Relaxed structures: Pmmn Cu3Sn(021) on Fm-3m TiN(100)

2 cells of Cu3Sn(021) on 10 of TiN(100), with [100] along [001]; the film is strained by −1.1% and −3.5% in the plane and +2.9% along its normal. The learned potential PET-MAD placed the film on the substrate, for up to three pairs of terminations. DFT then relaxed up to 6 Å on each side of the interface, with the rest of the substrate held and the rest of the film rigid, and the same atoms of each slab alone.

The interface (60 Cu, 60 N, 20 Sn and 60 Ti atoms), relaxed in r2SCAN+rVV10:
200
Lattice="2.9929 2.9929 0 -14.9645 14.9645 0 0 0 38.4" pbc="T T F"
N 0.001 0 7.412
N -2.991 2.993 7.412
N 0.001 2.993 7.412
N -5.984 5.985 7.412
N -2.991 5.985 7.412
N -8.977 8.978 7.412
N -5.984 8.978 7.412
N -11.97 11.971 7.412
N -8.977 11.971 7.412
N -11.97 14.964 7.412
Ti 1.497 1.494 7.594
Ti -1.496 4.487 7.594
Ti 1.497 4.487 7.594
Ti -4.489 7.48 7.594
Ti -1.496 7.48 7.594
Ti -7.482 10.473 7.594
Ti -4.489 10.473 7.594
Ti -10.475 13.466 7.594
Ti -7.482 13.466 7.594
Ti -10.475 16.459 7.594
N 1.496 1.495 9.575
Ti -0.002 2.991 9.595
Ti 2.991 2.991 9.595
N -1.497 4.488 9.575
N 1.496 4.488 9.575
Ti -2.995 5.984 9.595
Ti -0.002 5.984 9.595
N -4.49 7.48 9.575
N -1.497 7.48 9.575
Ti -5.988 8.977 9.595
Ti -2.995 8.977 9.595
N -7.482 10.473 9.575
N -4.49 10.473 9.575
Ti -8.981 11.97 9.595
Ti -5.988 11.97 9.595
N -10.475 13.466 9.575
N -7.482 13.466 9.575
Ti -11.974 14.962 9.595
Ti -8.981 14.962 9.595
N -10.475 16.459 9.575
Ti 1.494 1.496 11.675
N 0 2.992 11.705
N 2.992 2.992 11.705
Ti -1.499 4.489 11.675
Ti 1.494 4.489 11.675
N -2.993 5.984 11.705
N 0 5.984 11.705
Ti -4.492 7.482 11.675
Ti -1.499 7.482 11.675
N -5.986 8.977 11.705
N -2.993 8.977 11.705
Ti -7.485 10.475 11.675
Ti -4.492 10.475 11.675
N -8.979 11.97 11.705
N -5.986 11.97 11.705
Ti -10.478 13.468 11.675
Ti -7.485 13.468 11.675
N -11.972 14.963 11.705
N -8.979 14.963 11.705
Ti -10.478 16.461 11.675
N 1.494 1.497 13.788
Ti 0 2.992 13.822
Ti 2.992 2.991 13.821
N -1.495 4.486 13.8
N 1.495 4.489 13.783
Ti -2.99 5.981 13.83
Ti -0.002 5.985 13.829
N -4.489 7.48 13.788
N -1.497 7.481 13.788
Ti -5.989 8.979 13.824
Ti -2.992 8.977 13.825
N -7.484 10.475 13.785
N -4.489 10.473 13.781
Ti -8.977 11.968 13.807
Ti -5.984 11.968 13.818
N -10.477 13.468 13.783
N -7.485 13.469 13.78
Ti -11.976 14.967 13.818
Ti -8.984 14.968 13.813
N -10.478 16.462 13.779
N 0.003 2.989 15.93
Ti -1.489 4.48 15.93
Ti 1.5 4.485 15.899
Ti -4.49 7.481 15.904
Ti -1.488 7.473 15.907
N -5.989 8.981 15.942
N -2.992 8.976 15.937
Ti -7.484 10.476 15.9
Ti -4.493 10.477 15.894
N -8.984 11.974 15.904
N -5.99 11.974 15.945
Ti -10.485 13.477 15.896
Ti -7.492 13.475 15.881
N -11.974 14.966 15.914
N -8.984 14.968 15.947
Ti -13.466 16.457 15.906
Ti -10.476 16.46 15.891
N -2.986 5.978 15.951
N 0.003 5.98 15.972
N -11.97 17.953 15.956
Ti -8.995 11.986 17.913
Ti -11.977 14.968 17.948
Ti 0.031 2.961 17.955
N 1.511 4.473 17.967
Ti -2.979 5.971 17.986
Ti -0.006 5.99 18.043
N -4.493 7.484 18.031
N -1.499 7.484 18.001
Ti -6.009 9.001 17.961
Ti -2.995 8.98 17.956
N -4.493 10.478 17.995
Ti -5.982 11.966 17.995
N -10.471 13.463 18.032
N -7.491 13.476 17.954
Ti -9.001 14.986 18.013
N -10.475 16.46 17.998
Ti -11.96 17.944 18.02
N 1.497 1.495 18.077
N -1.474 4.466 18.086
N -7.5 10.491 18.055
Cu -10.539 10.54 19.986
Cu -1.073 4.068 20.081
Cu -8.013 11.008 20.121
Cu -10.029 13.023 20.156
Cu 1.222 1.773 20.253
Sn -4.477 7.473 20.431
Sn -11.846 14.841 20.739
Cu -2.705 5.701 20.761
Cu -6.273 9.269 20.823
Sn -1.398 1.4 20.912
Cu -3.262 3.265 21.079
Sn -8.784 8.786 21.212
Cu -5.016 5.019 21.309
Cu -6.882 6.885 21.307
Cu -12.068 12.07 21.341
Cu -14.541 14.544 21.272
Sn -9.116 12.115 22.504
Sn -1.554 4.551 22.771
Cu -12.972 15.968 22.753
Cu 0.282 2.714 22.857
Cu -5.418 8.415 22.947
Cu -7.281 10.277 22.942
Cu -3.49 6.487 23.02
Cu -10.91 13.906 22.967
Sn -13.409 13.412 23.521
Cu -0.369 0.373 23.58
Cu -4.038 4.043 23.569
Cu -7.866 7.87 23.587
Cu -2.106 2.11 23.672
Sn -5.942 5.946 23.679
Cu -9.64 9.645 23.71
Cu -11.5 11.505 23.737
Sn 1.225 1.771 25.244
Cu -2.563 5.562 25.154
Cu -10.056 13.055 25.175
Cu -0.65 3.649 25.286
Cu -4.383 7.379 25.336
Sn -6.289 9.284 25.286
Cu -8.155 11.154 25.275
Cu -11.853 14.85 25.287
Cu -1.228 1.231 26.047
Cu -4.987 4.991 26
Cu -8.71 8.713 26.047
Cu -12.469 12.473 26
Sn -3.11 3.118 26.082
Cu -6.762 6.764 26.124
Sn -10.592 10.6 26.082
Cu -14.244 14.247 26.124
Cu 0.206 2.791 27.616
Sn -3.426 6.422 27.625
Cu -5.302 8.298 27.634
Cu -7.277 10.273 27.616
Sn -10.909 13.904 27.625
Cu -12.784 15.78 27.634
Cu -1.533 4.53 27.797
Cu -9.015 12.013 27.797
Sn -0.278 0.282 28.421
Cu -2.164 2.166 28.411
Cu -5.861 5.862 28.41
Sn -7.76 7.764 28.421
Cu -9.646 9.649 28.411
Cu -13.343 13.344 28.41
Cu -3.993 3.995 28.505
Cu -11.476 11.478 28.505
Cu -2.52 5.516 30.032
Cu -4.42 7.413 29.991
Cu -10.002 12.999 30.032
Cu -11.902 14.895 29.991
Cu 1.296 1.7 30.142
Cu -6.186 9.182 30.142
Sn -0.623 3.617 30.339
Sn -8.105 11.099 30.339
Cu -3.112 3.115 30.63
Cu -10.595 10.598 30.63
Cu -1.117 1.118 30.746
Cu -6.789 6.79 30.651
Cu -8.599 8.6 30.746
Cu -14.271 14.272 30.651
Sn -4.966 4.967 31.023
Sn -12.448 12.45 31.023

The strained slab of Pmmn Cu3Sn(021) alone (60 Cu and 20 Sn atoms), relaxed in r2SCAN+rVV10:
80
Lattice="2.9929 2.9929 0 -14.9645 14.9645 0 0 0 24" pbc="T T F"
Sn -4.399 7.397 6.583
Sn -11.881 14.879 6.583
Cu -0.783 3.78 6.92
Cu -8.265 11.263 6.92
Cu 1.219 1.779 6.999
Cu -2.578 5.576 7.024
Cu -6.264 9.261 6.999
Cu -10.06 13.058 7.024
Sn -1.271 1.276 7.274
Sn -8.753 8.758 7.274
Cu -3.177 3.181 7.556
Cu -6.857 6.861 7.565
Cu -10.659 10.664 7.556
Cu -14.339 14.344 7.565
Cu -4.953 4.958 7.666
Cu -12.436 12.44 7.666
Cu -5.383 8.381 9.1
Cu -12.865 15.863 9.1
Cu 0.269 2.728 9.222
Sn -1.606 4.604 9.248
Cu -3.515 6.513 9.225
Cu -7.213 10.211 9.222
Sn -9.088 12.087 9.248
Cu -10.997 13.995 9.225
Cu -0.359 0.364 9.805
Cu -7.842 7.846 9.805
Cu -2.088 2.094 10.028
Cu -4.076 4.082 10.009
Sn -5.954 5.959 9.989
Cu -9.571 9.576 10.028
Cu -11.558 11.564 10.009
Sn -13.436 13.441 9.989
Cu -2.625 5.625 11.497
Cu -10.107 13.107 11.497
Sn 1.212 1.785 11.559
Sn -6.27 9.267 11.559
Cu -0.655 3.655 11.657
Cu -4.399 7.396 11.68
Cu -8.137 11.137 11.657
Cu -11.881 14.879 11.68
Cu -1.239 1.243 12.401
Sn -3.121 3.131 12.436
Cu -4.998 5.003 12.354
Cu -8.721 8.725 12.401
Sn -10.603 10.613 12.436
Cu -12.48 12.486 12.354
Cu -6.772 6.777 12.478
Cu -14.255 14.259 12.478
Cu 0.195 2.803 13.97
Sn -3.437 6.434 13.979
Cu -5.312 8.311 13.987
Cu -7.287 10.286 13.97
Sn -10.919 13.916 13.979
Cu -12.795 15.793 13.987
Cu -1.544 4.543 14.151
Cu -9.026 12.025 14.151
Sn -0.289 0.294 14.775
Cu -2.174 2.179 14.765
Cu -5.872 5.875 14.764
Sn -7.771 7.777 14.775
Cu -9.657 9.661 14.765
Cu -13.354 13.357 14.764
Cu -4.004 4.008 14.859
Cu -11.487 11.49 14.859
Cu -4.431 7.425 16.345
Cu -11.913 14.908 16.345
Cu -2.531 5.529 16.385
Cu -10.013 13.011 16.385
Cu 1.286 1.712 16.496
Cu -6.197 9.194 16.496
Sn -0.634 3.629 16.693
Sn -8.116 11.112 16.693
Cu -3.123 3.128 16.984
Cu -6.8 6.802 17.004
Cu -10.606 10.61 16.984
Cu -14.282 14.284 17.004
Cu -1.127 1.131 17.099
Cu -8.61 8.613 17.099
Sn -4.977 4.98 17.377
Sn -12.459 12.462 17.377
